Relaxed point defects in TeLa2O2 (I4/mmm)

Each is one defect in a periodic cell, named by the atoms that it adds and removes. Nearby atoms may have rearranged, and its site needn't be the most stable one. Unless it was free, the lattice is the bulk crystal's, which may come from another functional.

One O vacancy (La24O23Te12, charge +2), loosely relaxed in r2SCAN:
59
Lattice="8.2631 -8.2631 0 10.3289 2.0658 -6.578 10.3289 2.0658 6.578" pbc="T T T"
Te 14.434 -2.054 -6.572
Te 18.598 -6.169 -6.508
La 16.335 -4.129 -4.628
La 12.388 -0.003 -4.473
O 16.648 -6.076 -3.29
O 14.442 -4.13 -3.334
O 16.623 -2.174 -3.288
O 20.544 -2.185 -3.292
O 8.269 -2.062 -3.292
O 12.391 -2.072 -3.295
O 6.23 0.031 -3.285
O 14.46 -0.004 -3.287
O 12.295 2.165 -3.29
O 10.334 -0.017 -3.237
O 18.59 0.013 -3.235
La 10.325 -6.213 -2.103
La 14.468 -6.183 -2.107
La 6.204 -2.061 -2.099
La 10.328 -2.117 -2.073
La 14.46 -2.073 -2.102
La 22.722 -2.087 -2.111
La 14.463 2.073 -2.106
La 18.589 2.119 -2.079
La 18.59 -1.888 -1.963
La 10.338 1.883 -1.953
Te 16.572 -4.123 -0.071
Te 20.608 -4.124 -0.065
Te 12.436 -4.131 -0.02
Te 24.765 -4.149 -0.007
Te 4.151 -0.011 0.002
Te 8.263 -0.04 0.004
Te 12.412 -0.032 -0.012
Te 16.517 0.028 -0.001
Te 20.669 0.029 0.013
Te 8.257 -4.168 0.068
La 10.516 -6.206 1.957
La 14.513 -6.199 2.074
La 6.205 -2.075 2.107
La 10.315 -2.077 2.103
La 14.461 -2.073 2.106
La 18.577 -2.074 2.101
La 22.676 -2.072 2.07
La 10.347 2.064 2.101
La 14.465 2.069 2.1
La 18.607 2.076 2.106
O 12.415 -6.207 3.238
O 16.541 -6.186 3.29
O 14.464 -4.137 3.281
O 18.593 -4.134 3.284
O 22.727 -4.129 3.283
O 12.365 -2.103 3.293
O 16.526 -2.061 3.295
O 20.647 -2.079 3.289
O 6.202 -0.001 3.28
O 10.327 -0.007 3.292
O 14.466 0 3.282
O 12.4 2.059 3.293
La 16.531 -4.118 4.478
La 12.399 -0.009 4.47

One O vacancy (La24O23Te12, charge +1, atomic moments summing to 0.3 μB), relaxed in r2SCAN:
59
Lattice="8.2631 -8.2631 0 10.3289 2.0658 -6.578 10.3289 2.0658 6.578" pbc="T T T"
Te 14.459 -2.067 -6.571
Te 18.593 -6.176 -6.533
La 16.427 -4.134 -4.547
La 12.393 -0.002 -4.477
O 16.583 -6.144 -3.293
O 14.453 -4.134 -3.312
O 8.268 -2.066 -3.289
O 12.394 -2.07 -3.295
O 16.575 -2.117 -3.29
O 20.606 -2.122 -3.293
O 6.212 0.013 -3.287
O 10.333 -0.01 -3.264
O 14.461 -0.002 -3.286
O 18.592 0.003 -3.265
O 12.346 2.117 -3.29
La 10.328 -6.205 -2.1
La 14.465 -6.192 -2.103
La 6.203 -2.065 -2.098
La 10.331 -2.093 -2.086
La 14.464 -2.071 -2.104
La 22.723 -2.073 -2.102
La 14.461 2.07 -2.1
La 18.593 2.088 -2.086
La 18.594 -1.966 -2.032
La 10.332 1.96 -2.028
Te 8.265 -4.156 0.046
Te 12.403 -4.137 -0.001
Te 16.554 -4.131 -0.047
Te 20.633 -4.135 -0.049
Te 24.782 -4.128 -0.001
Te 4.137 -0.002 0.005
Te 8.267 -0.006 0.001
Te 12.401 -0.007 -0.007
Te 16.528 0.005 -0.006
Te 20.656 0.005 -0.001
La 10.435 -6.203 2.027
La 14.486 -6.201 2.085
La 6.201 -2.071 2.101
La 10.325 -2.075 2.099
La 14.462 -2.072 2.1
La 18.587 -2.07 2.096
La 22.699 -2.071 2.082
La 10.335 2.063 2.098
La 14.463 2.065 2.098
La 18.599 2.066 2.101
O 12.405 -6.201 3.268
O 16.532 -6.195 3.293
O 14.464 -4.135 3.283
O 18.594 -4.133 3.284
O 22.724 -4.131 3.282
O 12.383 -2.084 3.293
O 16.527 -2.065 3.292
O 20.652 -2.073 3.291
O 6.202 0 3.285
O 10.329 -0.005 3.286
O 14.463 -0.002 3.285
O 12.396 2.062 3.292
La 16.531 -4.127 4.479
La 12.394 -0.004 4.477

One Te vacancy (La24O24Te11, charge +1, atomic moments summing to 0.3 μB), loosely relaxed in r2SCAN:
59
Lattice="8.2631 -8.2631 0 10.3289 2.0658 -6.578 10.3289 2.0658 6.578" pbc="T T T"
La 16.516 -4.119 -4.472
La 12.409 -0.014 -4.471
O 16.526 -6.2 -3.303
O 14.465 -4.125 -3.278
O 18.596 -4.131 -3.296
O 12.403 -2.063 -3.282
O 16.522 -2.068 -3.283
O 6.185 -0.014 -3.273
O 10.325 0 -3.295
O 14.459 -0.005 -3.279
O 12.396 2.067 -3.306
La 10.352 -6.177 -2.137
La 14.461 -6.198 -2.098
La 18.595 -6.196 -2.113
La 6.18 -2.084 -2.096
La 10.329 -2.065 -2.099
La 14.463 -2.063 -2.067
La 18.597 -2.064 -2.1
La 22.745 -2.044 -2.103
La 18.573 2.047 -2.139
La 14.46 2.071 -2.102
Te 8.267 -4.295 -0.012
Te 16.559 -4.156 -0.01
Te 12.413 -4.125 -0.015
Te 20.714 -4.073 -0.009
Te 24.973 -4.137 -0.007
Te 8.211 -0.055 -0.016
Te 3.956 0.01 -0.012
Te 12.365 0.028 -0.013
Te 16.514 -0.008 -0.002
Te 20.662 0.169 -0.006
La 14.463 -2.065 2.043
La 10.353 -6.175 2.117
La 14.463 -6.201 2.084
La 6.182 -2.083 2.085
La 10.327 -2.065 2.086
La 18.597 -2.061 2.081
La 22.743 -2.047 2.079
La 18.57 2.043 2.118
La 10.33 2.067 2.096
La 14.464 2.068 2.081
O 12.409 -6.184 3.3
O 16.528 -6.194 3.286
O 10.345 -4.116 3.296
O 14.467 -4.122 3.26
O 18.599 -4.128 3.276
O 22.74 -4.117 3.258
O 8.252 -2.08 3.266
O 12.405 -2.062 3.263
O 16.521 -2.067 3.263
O 20.674 -2.048 3.264
O 6.186 -0.01 3.26
O 10.33 0.002 3.278
O 14.46 -0.005 3.26
O 18.579 -0.016 3.3
O 12.399 2.069 3.285
La 16.517 -4.115 4.455
La 12.409 -0.012 4.455
Te 14.464 -2.066 6.57

One La vacancy (La23O24Te12, charge -3), relaxed in r2SCAN:
59
Lattice="8.2631 -8.2631 0 10.3289 2.0658 -6.578 10.3289 2.0658 6.578" pbc="T T T"
La 16.569 -4.176 -4.43
La 12.353 0.038 -4.432
O 16.32 -6.202 -3.451
O 18.596 -3.923 -3.451
O 12.609 2.068 -3.457
O 10.329 -0.209 -3.447
O 12.407 -6.198 -3.282
O 10.332 -4.123 -3.277
O 18.589 -0.015 -3.274
O 16.514 2.062 -3.282
O 14.444 -4.11 -3.24
O 12.42 -2.086 -3.248
O 16.502 -2.051 -3.244
O 14.477 -0.027 -3.239
La 10.333 -6.195 -2.125
La 14.533 -6.201 -2.097
La 6.206 -2.062 -2.074
La 14.46 -2.068 -2.051
La 18.596 -2.139 -2.095
La 22.719 -2.072 -2.073
La 10.329 -1.997 -2.095
La 14.389 2.068 -2.095
La 18.588 2.061 -2.122
Te 12.373 -4.16 0.032
Te 4.138 -4.13 -0.001
Te 8.255 -4.136 -0.047
Te 24.791 -4.122 -0.041
Te 4.13 -0.013 -0.044
Te 16.552 0.022 0.034
Te 20.67 0.001 -0.043
Te 16.466 -4.073 0.066
Te 20.717 -4.071 0.06
Te 8.199 -0.065 0.06
Te 12.455 -0.064 0.062
La 10.329 2.062 1.984
La 10.286 -6.244 2.132
La 14.438 -6.205 2.103
La 6.176 -2.092 2.134
La 10.324 -2.09 2.103
La 14.46 -2.069 2.103
La 18.596 -2.047 2.102
La 22.746 -2.049 2.131
La 14.483 2.065 2.101
La 18.637 2.107 2.136
O 18.595 -4.145 3.247
O 10.326 0.01 3.249
O 12.422 -6.167 3.318
O 16.537 -6.204 3.254
O 10.362 -4.107 3.313
O 14.466 -4.133 3.298
O 12.396 -2.062 3.306
O 16.525 -2.075 3.305
O 14.457 -0.003 3.299
O 18.563 -0.028 3.311
O 16.501 2.031 3.319
O 12.384 2.065 3.254
La 16.538 -4.145 4.462
La 12.385 0.01 4.462
Te 10.329 2.063 6.513

One interstitial O atom (La24O25Te12, charge -2), relaxed in r2SCAN:
61
Lattice="8.2631 -8.2631 0 10.3289 2.0658 -6.578 10.3289 2.0658 6.578" pbc="T T T"
La 16.524 -4.152 -4.48
La 12.386 -0.019 -4.481
O 16.523 -6.151 -3.255
O 14.458 -4.147 -3.282
O 18.598 -4.133 -3.285
O 22.72 -4.148 -3.289
O 12.394 -2.081 -3.288
O 16.517 -2.091 -3.295
O 18.589 -0.07 -3.318
O 10.383 -0.015 -3.252
O 14.445 -0.023 -3.29
O 12.404 2.057 -3.292
La 10.332 -6.207 -2.094
La 14.458 -6.211 -2.095
La 6.194 -2.081 -2.093
La 10.326 -2.079 -2.095
La 14.453 -2.086 -2.091
La 18.592 -2.073 -2.097
La 22.723 -2.08 -2.087
La 10.33 2.056 -2.099
La 14.462 2.051 -2.099
La 18.587 2.058 -2.075
Te 8.441 -8.092 0
Te 16.513 -4.182 -0.002
Te 20.591 -4.211 0
Te 4.19 -4.088 0
Te 8.268 -4.101 0.002
Te 12.393 -4.142 0
Te 24.614 -3.972 0.001
Te 16.344 -0.193 -0.002
Te 20.846 -0.209 0
Te 4.165 -0.005 -0.001
Te 8.257 -0.008 0
Te 12.352 -0.026 -0.001
O 18.616 2.03 0
La 10.333 -6.207 2.09
La 14.458 -6.213 2.094
La 6.192 -2.085 2.096
La 10.324 -2.08 2.097
La 14.456 -2.087 2.091
La 18.59 -2.074 2.097
La 22.72 -2.083 2.085
La 14.464 2.048 2.096
La 10.329 2.054 2.095
La 18.586 2.054 2.075
O 6.134 -0.014 3.248
O 16.524 -6.149 3.254
O 10.327 -4.146 3.28
O 14.46 -4.145 3.28
O 18.598 -4.132 3.282
O 22.72 -4.148 3.286
O 12.395 -2.081 3.286
O 16.517 -2.09 3.295
O 20.654 -2.081 3.297
O 18.589 -0.071 3.321
O 10.385 -0.012 3.251
O 14.448 -0.022 3.288
O 12.405 2.056 3.287
O 16.462 2.05 3.33
La 16.524 -4.149 4.479
La 12.389 -0.016 4.477

One interstitial O atom (La24O25Te12, charge -1, atomic moments summing to 0.6 μB), loosely relaxed in r2SCAN:
61
Lattice="8.2631 -8.2631 0 10.3289 2.0658 -6.578 10.3289 2.0658 6.578" pbc="T T T"
La 16.52 -4.139 -4.483
La 12.384 0.006 -4.478
O 12.387 -6.208 -3.281
O 16.52 -6.148 -3.263
O 10.319 -4.129 -3.283
O 14.455 -4.141 -3.272
O 18.587 -4.123 -3.281
O 22.716 -4.145 -3.297
O 12.38 -2.068 -3.293
O 16.507 -2.078 -3.293
O 20.648 -2.065 -3.292
O 10.344 0 -3.278
O 14.437 -0.011 -3.29
O 18.578 -0.031 -3.293
O 12.393 2.072 -3.289
O 16.464 2.055 -3.319
La 10.317 -6.195 -2.093
La 14.457 -6.212 -2.091
La 6.185 -2.072 -2.1
La 10.309 -2.059 -2.097
La 14.441 -2.069 -2.088
La 18.573 -2.068 -2.099
La 22.732 -2.092 -2.118
La 10.32 2.064 -2.097
La 14.453 2.056 -2.093
La 18.567 2.078 -2.075
Te 8.393 -8.141 0.002
Te 16.523 -4.177 -0.007
Te 8.247 -4.085 0.004
Te 12.381 -4.131 -0.002
Te 20.648 -4.13 -0.006
Te 24.765 -4.126 -0.003
Te 16.361 -0.144 -0.009
Te 20.797 -0.138 -0.005
Te 4.132 -0.012 0.006
Te 8.255 0.005 -0.001
Te 12.343 0.003 -0.008
Te 24.771 -0.004 -0.001
O 19.107 1.511 0
La 10.317 -6.193 2.089
La 14.457 -6.214 2.09
La 6.185 -2.074 2.096
La 10.308 -2.063 2.095
La 14.441 -2.074 2.09
La 18.572 -2.069 2.104
La 22.731 -2.092 2.122
La 10.317 2.058 2.094
La 14.454 2.055 2.099
La 18.567 2.075 2.076
O 16.52 -6.15 3.262
O 14.453 -4.142 3.276
O 18.588 -4.126 3.279
O 12.377 -2.073 3.294
O 16.505 -2.082 3.293
O 10.344 -0.003 3.277
O 14.437 -0.012 3.288
O 18.579 -0.03 3.294
O 12.391 2.069 3.286
O 16.464 2.054 3.321
La 16.521 -4.139 4.48
La 12.384 0.007 4.472

One interstitial Te atom (La24O24Te13, charge -2), loosely relaxed in r2SCAN:
61
Lattice="8.2631 -8.2631 0 10.3289 2.0658 -6.578 10.3289 2.0658 6.578" pbc="T T T"
La 16.481 -4.192 -4.506
La 12.413 -4.125 -4.387
La 12.402 0.06 -4.335
O 18.577 -4.227 -3.374
O 16.469 -2.085 -3.337
O 12.38 -6.182 -3.2
O 16.484 -6.208 -3.232
O 14.459 -4.154 -3.224
O 10.331 -4.142 -3.213
O 8.219 -2.074 -3.188
O 12.405 -2.066 -3.173
O 6.159 0.015 -3.206
O 10.276 0.008 -3.206
O 14.469 0.008 -3.233
O 12.358 2.136 -3.22
La 18.549 -2.166 -2.264
La 18.527 2.054 -2.174
La 18.55 -6.192 -2.053
La 14.461 -2.056 -2.05
La 22.728 -2.057 -2.136
La 14.438 2.122 -2.07
La 10.314 -6.207 -2.026
La 14.445 -6.195 -2.021
La 6.157 -2.077 -2.042
La 10.308 -2.064 -2.03
Te 4.605 -4.291 0.006
Te 12.445 -4.153 0.018
Te 8.428 -4.108 0.016
Te 16.541 -4.079 0.016
Te 20.662 -4.096 0.021
Te 24.759 -4.137 0.018
Te 18.972 -0.266 -0.018
Te 4.053 -0.05 0.022
Te 8.148 0.028 0.017
Te 12.099 -0.04 0.021
Te 15.805 0.209 0.045
Te 20.585 4.096 0.012
Te 21.931 0.22 0.053
La 10.328 -6.22 2.059
La 14.431 -6.188 2.059
La 18.558 -6.195 2.087
La 6.148 -2.076 2.07
La 10.31 -2.066 2.06
La 14.44 -2.049 2.108
La 14.426 2.122 2.133
La 18.533 2.045 2.187
La 18.546 -2.156 2.262
O 16.484 -6.2 3.248
O 10.341 -4.149 3.229
O 8.213 -2.073 3.18
O 12.387 -2.063 3.248
O 6.154 0.018 3.24
O 12.382 -6.182 3.253
O 14.448 -4.149 3.266
O 10.28 0.003 3.256
O 14.456 0.015 3.302
O 12.349 2.129 3.275
O 18.576 -4.212 3.385
O 16.471 -2.082 3.352
La 12.392 0.062 4.412
La 16.487 -4.184 4.523

One interstitial La atom (La25O24Te12, charge +3), relaxed in r2SCAN:
61
Lattice="8.2631 -8.2631 0 10.3289 2.0658 -6.578 10.3289 2.0658 6.578" pbc="T T T"
La 16.54 -4.111 -4.502
La 12.417 0.012 -4.499
La 8.491 0.226 -4.493
La 16.52 -0.007 -4.357
O 16.568 -6.167 -3.251
O 14.453 -4.163 -3.3
O 18.606 -4.145 -3.292
O 22.702 -4.129 -3.288
O 12.368 -2.074 -3.306
O 16.52 -2.119 -3.33
O 20.662 -2.087 -3.296
O 14.41 -0.014 -3.324
O 12.384 2.078 -3.297
O 12.361 -6.178 -3.239
O 10.351 -4.164 -3.237
O 10.359 0.04 -3.245
La 14.475 -6.193 -2.101
La 10.336 -2.051 -2.102
La 14.426 -2.105 -2.12
La 18.615 -2.098 -2.123
La 14.429 2.088 -2.121
La 18.619 2.099 -2.119
La 10.328 -6.198 -1.965
La 18.646 -6.145 -2.036
La 22.663 -2.125 -2.032
La 6.224 -2.039 -1.468
Te 16.518 -0.008 -0.725
Te 8.286 -8.238 -0.019
Te 12.365 -4.166 -0.02
Te 24.792 -4.181 0.041
Te 8.238 -4.103 -0.007
Te 16.517 -4.096 0.038
Te 20.654 -4.138 -0.002
Te 4.151 -0.027 -0.006
Te 8.264 0.005 -0.002
Te 12.424 -0.009 0.032
Te 20.614 -0.003 0.041
La 10.329 -6.202 2.092
La 14.441 -6.228 2.08
La 14.219 -2.304 2.073
La 18.808 -2.287 2.092
La 10.298 -2.084 2.083
La 22.747 -2.045 2.102
La 10.301 2.037 2.103
La 14.236 2.28 2.094
La 16.52 -0.005 2.174
O 16.517 -2.046 3.206
O 14.472 -0.008 3.19
O 18.558 0.001 3.235
O 16.528 2.028 3.242
O 16.529 -6.172 3.279
O 14.409 -4.171 3.327
O 18.623 -4.154 3.339
O 8.304 -2.064 3.259
O 12.354 -2.117 3.334
O 6.194 0.044 3.251
O 10.352 0.003 3.276
O 12.368 2.092 3.345
La 16.505 -4.132 4.471
La 12.392 -0.021 4.473
Te 14.465 -2.064 6.554

One interstitial La atom (La25O24Te12, charge +2, atomic moments summing to 0.6 μB), loosely relaxed in r2SCAN:
61
Lattice="8.2631 -8.2631 0 10.3289 2.0658 -6.578 10.3289 2.0658 6.578" pbc="T T T"
La 16.535 -4.111 -4.505
La 12.416 0.01 -4.499
La 8.488 0.221 -4.491
O 16.572 -6.165 -3.252
O 14.451 -4.166 -3.294
O 18.605 -4.145 -3.291
O 22.702 -4.126 -3.289
O 12.364 -2.074 -3.298
O 16.519 -2.129 -3.343
O 14.399 -0.012 -3.337
O 12.381 2.079 -3.295
O 12.358 -6.179 -3.239
O 10.352 -4.168 -3.233
O 10.36 0.045 -3.243
La 14.476 -6.204 -2.099
La 14.44 -2.09 -2.132
La 18.604 -2.083 -2.139
La 10.326 -2.05 -2.098
La 14.442 2.078 -2.138
La 18.607 2.085 -2.131
La 10.328 -6.199 -1.956
La 18.645 -6.142 -2.029
La 22.666 -2.124 -2.031
La 6.207 -2.058 -1.399
Te 16.518 -0.005 -0.71
Te 8.278 -4.15 0.008
Te 12.375 -4.153 -0.021
Te 24.788 -4.189 0.036
Te 16.521 -4.087 0.034
Te 20.656 -4.137 0.001
Te 4.109 0.012 0.006
Te 8.3 0.038 0
Te 12.431 -0.004 0.03
Te 20.609 -0.006 0.035
Te 24.751 -0.041 -0.005
La 10.326 -6.202 2.089
La 14.444 -6.226 2.075
La 14.229 -2.294 2.078
La 18.806 -2.285 2.095
La 6.192 -2.071 2.149
La 10.301 -2.082 2.078
La 22.748 -2.042 2.106
La 10.299 2.035 2.105
La 14.239 2.273 2.096
La 16.528 0 2.217
O 8.317 -2.063 3.242
O 16.517 -2.074 3.207
O 14.446 -0.007 3.191
O 18.597 -0.001 3.218
O 6.195 0.057 3.238
O 16.528 2.063 3.231
O 16.531 -6.171 3.282
O 10.336 -4.152 3.282
O 14.408 -4.17 3.325
O 18.623 -4.157 3.34
O 12.355 -2.118 3.333
O 10.354 0.004 3.279
O 12.366 2.092 3.346
La 16.503 -4.126 4.473
La 12.395 -0.023 4.476
Te 18.604 -6.187 6.556

O in place of one La atom (La23O25Te12, charge -1), loosely relaxed in r2SCAN:
60
Lattice="8.2631 -8.2631 0 10.3289 2.0658 -6.578 10.3289 2.0658 6.578" pbc="T T T"
Te 14.459 -2.066 -6.54
La 16.621 -4.084 -4.474
La 12.445 0.091 -4.473
O 18.583 -3.907 -3.462
O 12.624 2.057 -3.467
O 16.709 -6.379 -3.335
O 16.494 -2.06 -3.266
O 12.323 -2.017 -3.253
O 14.468 -0.032 -3.259
O 18.593 -0.019 -3.258
O 10.149 0.174 -3.341
O 16.508 2.07 -3.266
O 12.411 -6.205 -3.238
O 14.51 -4.207 -3.247
O 10.32 -4.115 -3.233
O 22.751 -4.099 -3.235
O 20.692 -2.041 -3.241
O 9.731 1.467 -2.718
La 10.303 -6.221 -2.094
La 6.195 -2.068 -2.081
La 14.456 -2.071 -2.071
La 18.6 -2.128 -2.076
La 22.723 -2.065 -2.056
La 14.399 2.076 -2.076
La 18.598 2.074 -2.144
La 14.47 -6.234 -2.047
La 10.292 -2.054 -2.048
Te 8.253 -4.123 -0.052
Te 12.371 -4.159 -0.005
Te 16.455 -4.095 0.04
Te 12.432 -0.073 0.046
Te 4.142 -0.007 -0.049
Te 16.512 -0.018 0.006
Te 20.662 0.04 0.049
Te 20.734 -4.055 0.083
Te 24.834 -4.126 0.055
Te 8.169 -0.097 0.067
La 18.452 1.924 1.909
La 10.316 2.051 1.956
La 10.3 -6.229 2.143
La 14.436 -6.194 2.11
La 6.197 -2.067 2.13
La 10.33 -2.091 2.114
La 14.456 -2.071 2.105
La 18.593 -2.099 2.093
La 14.425 2.068 2.094
La 22.725 -2.066 2.158
O 16.533 -6.201 3.248
O 18.589 -4.152 3.243
O 10.325 0.007 3.243
O 14.466 -4.129 3.312
O 12.398 -2.061 3.32
O 16.535 -2.063 3.308
O 14.464 0.011 3.301
O 18.597 0.008 3.255
O 12.371 2.064 3.251
O 16.534 2.072 3.26
La 16.54 -4.152 4.461
La 12.375 0.015 4.462
Te 10.326 2.064 6.532

O in place of one La atom (La23O25Te12, charge -3), loosely relaxed in r2SCAN:
60
Lattice="8.2631 -8.2631 0 10.3289 2.0658 -6.578 10.3289 2.0658 6.578" pbc="T T T"
Te 14.358 -1.989 -6.511
La 16.536 -4.124 -4.405
La 12.388 -4.013 -4.348
La 8.41 0.054 -4.308
La 12.253 0.052 -4.293
O 16.314 -6.131 -3.406
O 18.579 -3.878 -3.429
O 12.608 2.142 -3.405
O 16.496 2.131 -3.259
O 12.412 -6.121 -3.241
O 10.332 -4.087 -3.172
O 14.428 -4.042 -3.191
O 16.481 -1.995 -3.21
O 20.68 -1.964 -3.186
O 6.19 0.027 -3.194
O 14.467 0.028 -3.168
O 18.578 0.049 -3.248
O 8.229 -2.04 -3.1
O 12.422 -2.033 -3.081
O 10.328 -0.043 -3.07
La 10.344 -6.152 -2.072
La 18.549 -2.108 -2.061
La 22.767 -2.027 -2.052
La 14.391 2.125 -2.054
La 18.571 2.155 -2.131
La 14.533 -6.138 -2.05
La 6.184 -1.99 -1.994
La 14.47 -2.005 -1.966
La 10.327 -1.959 -1.939
Te 20.638 0.059 -0.501
Te 8.22 -4.138 0.026
Te 24.799 -4.05 -0.009
Te 4.119 0.079 0.004
Te 20.664 4.068 -0.015
Te 12.349 -4.098 0.094
Te 16.461 -3.996 0.127
Te 16.661 0.095 0.09
Te 20.737 -3.921 0.15
Te 8.172 -0.025 0.157
Te 12.526 0.018 0.153
O 20.662 0.432 1.435
La 18.604 -6.123 2.011
La 14.43 -6.14 2.118
La 10.315 -2.03 2.148
La 14.476 -1.997 2.149
La 14.524 2.148 2.145
La 10.281 -6.183 2.174
La 6.15 -2.03 2.18
La 18.628 -1.941 2.207
O 10.328 0.09 3.239
O 12.42 -6.108 3.349
O 16.531 -6.123 3.267
O 14.484 -4.07 3.321
O 18.602 -4.069 3.298
O 12.404 -1.996 3.322
O 14.482 0.07 3.327
O 12.406 2.152 3.275
O 16.537 -2.007 3.36
La 12.404 0.102 4.446
La 16.547 -4.085 4.479

O in place of one La atom (La23O25Te12, charge -5), relaxed in r2SCAN:
60
Lattice="8.2631 -8.2631 0 10.3289 2.0658 -6.578 10.3289 2.0658 6.578" pbc="T T T"
Te 14.382 -2.033 -6.525
La 16.521 -4.104 -4.378
La 20.573 -4.121 -4.395
La 8.314 0.071 -4.397
La 12.316 0.056 -4.375
La 12.215 -3.994 -4.292
O 16.298 -6.149 -3.441
O 18.567 -3.872 -3.385
O 10.315 -0.056 -3.39
O 12.596 2.119 -3.428
O 12.399 -6.183 -3.217
O 14.439 -4.037 -3.163
O 16.49 -1.973 -3.218
O 6.153 0.04 -3.235
O 14.478 0.053 -3.204
O 8.137 -1.961 -3.089
O 12.496 -1.958 -3.056
O 10.314 -4.305 -2.675
La 14.503 -6.129 -2.079
La 10.314 -1.966 -2.109
La 18.585 -2.026 -2.089
La 22.711 -1.965 -2.087
La 14.389 2.134 -2.083
La 6.158 -1.991 -2.008
La 14.486 -1.996 -1.973
La 10.327 -6.306 -1.929
Te 20.641 0.262 -0.549
Te 8.217 -8.201 0.004
Te 24.776 -4.069 -0.041
Te 4.119 -0.002 0.029
Te 8.163 -4.065 0.073
Te 12.415 -4.104 0.133
Te 16.485 -3.999 0.082
Te 20.719 -3.925 0.077
Te 8.164 0.041 0.09
Te 12.48 0.046 0.082
Te 16.595 0.085 0.062
La 18.586 -6.078 1.955
La 14.419 -6.11 2.116
La 6.139 -2.023 2.133
La 10.308 -2.011 2.109
La 14.522 -1.996 2.11
O 20.666 -0.66 2.112
La 14.493 2.16 2.115
La 18.8 -1.917 2.244
O 10.306 0.145 3.118
O 16.515 -6.104 3.24
O 8.21 -1.997 3.235
O 12.432 -1.988 3.222
O 12.387 2.112 3.213
O 12.399 -6.095 3.346
O 10.343 -4.052 3.286
O 14.473 -4.055 3.321
O 18.597 -4.127 3.31
O 6.151 0.081 3.289
O 14.467 0.07 3.292
O 16.521 -2.001 3.379
La 8.262 0.095 4.405
La 12.359 0.071 4.395
La 16.56 -4.062 4.478

O in place of one La atom (La23O25Te12, charge -4, atomic moments summing to 0.7 μB), relaxed in r2SCAN:
60
Lattice="8.2631 -8.2631 0 10.3289 2.0658 -6.578 10.3289 2.0658 6.578" pbc="T T T"
Te 14.403 -2.005 -6.513
La 16.537 -4.094 -4.379
La 20.595 -4.106 -4.394
La 8.309 0.108 -4.388
La 12.349 0.093 -4.375
La 12.288 -4.008 -4.333
O 16.308 -6.13 -3.418
O 18.581 -3.86 -3.394
O 10.328 -0.075 -3.406
O 12.609 2.135 -3.414
O 12.401 -6.151 -3.21
O 14.444 -4.025 -3.166
O 16.498 -1.966 -3.207
O 6.167 0.052 -3.218
O 14.485 0.06 -3.191
O 8.187 -1.977 -3.126
O 12.466 -1.967 -3.095
O 10.327 -4.187 -2.865
La 14.517 -6.114 -2.057
La 18.587 -2.047 -2.07
La 22.73 -1.982 -2.063
La 10.325 -1.917 -2.089
La 14.396 2.146 -2.06
La 18.584 2.167 -2.125
La 10.336 -6.212 -1.966
La 6.189 -1.982 -2.009
La 14.476 -1.989 -1.977
Te 20.659 0.215 -0.371
Te 8.247 -8.18 0.003
Te 24.783 -4.038 -0.011
Te 4.138 0.04 0.03
Te 8.199 -4.051 0.067
Te 12.401 -4.089 0.129
Te 16.487 -3.991 0.108
Te 20.726 -3.949 0.08
Te 8.198 0.037 0.108
Te 12.475 0.041 0.106
Te 16.587 0.103 0.081
O 20.673 -0.651 1.766
La 18.597 -6.092 2.004
La 14.435 -6.11 2.127
La 10.323 -2.008 2.126
La 14.504 -1.987 2.135
La 14.493 2.164 2.14
La 6.166 -2.011 2.164
La 18.734 -1.938 2.209
O 10.322 0.118 3.216
O 16.531 -6.107 3.27
O 14.48 -4.051 3.333
O 18.608 -4.099 3.319
O 10.356 -4.037 3.324
O 8.246 -1.992 3.301
O 12.418 -1.98 3.295
O 6.174 0.087 3.318
O 14.468 0.08 3.321
O 12.393 2.132 3.263
O 12.419 -6.091 3.355
O 16.524 -1.993 3.381
La 16.559 -4.055 4.497
La 12.387 0.093 4.453

Te in place of one La atom (La23O24Te13, charge +1), loosely relaxed in r2SCAN:
60
Lattice="8.2631 -8.2631 0 10.3289 2.0658 -6.578 10.3289 2.0658 6.578" pbc="T T T"
Te 18.592 -6.194 -6.571
Te 14.462 -2.069 -6.561
La 16.48 -4.084 -4.548
La 12.442 -0.048 -4.545
O 16.746 -6.191 -3.27
O 18.593 -4.344 -3.268
O 14.493 -4.162 -3.288
O 22.676 -4.176 -3.288
O 16.553 -2.1 -3.289
O 20.619 -2.113 -3.298
O 8.306 -2.018 -3.295
O 12.369 -2.033 -3.296
O 6.247 0.044 -3.284
O 14.43 0.027 -3.287
O 10.331 0.218 -3.269
O 12.179 2.065 -3.268
O 12.415 -6.201 -3.249
O 10.327 -4.11 -3.245
O 18.593 -0.024 -3.244
O 16.507 2.068 -3.249
Te 18.594 -6.195 -2.456
La 10.309 -6.214 -2.109
La 14.477 -6.192 -2.056
La 6.211 -2.054 -2.086
La 14.46 -2.064 -2.077
La 18.594 -2.083 -2.056
La 22.713 -2.075 -2.084
La 10.332 -2.045 -2.06
La 14.446 2.062 -2.055
La 18.613 2.085 -2.104
Te 8.267 -4.157 0.02
Te 12.373 -4.148 -0.006
Te 16.47 -4.075 0.026
Te 20.717 -4.076 0.036
Te 24.803 -4.133 0.031
Te 8.2 -0.054 0.045
Te 12.456 -0.053 0.027
Te 4.112 0.005 0.032
Te 16.547 0.01 -0.011
Te 20.661 0.023 0.024
La 10.37 -6.159 2.025
La 18.551 2.026 2.029
La 10.327 2.063 1.987
La 14.462 -6.204 2.101
La 10.322 -2.064 2.097
La 14.458 -2.067 2.112
La 18.597 -2.07 2.101
La 22.707 -2.087 2.118
La 6.214 -2.05 2.119
La 14.461 2.067 2.106
O 18.593 -4.139 3.249
O 10.326 0.005 3.249
O 16.532 -6.202 3.257
O 14.444 -4.15 3.303
O 12.377 -2.083 3.311
O 16.542 -2.051 3.309
O 14.476 0.015 3.306
O 12.385 2.068 3.254
La 12.38 0.015 4.45
La 16.54 -4.145 4.451
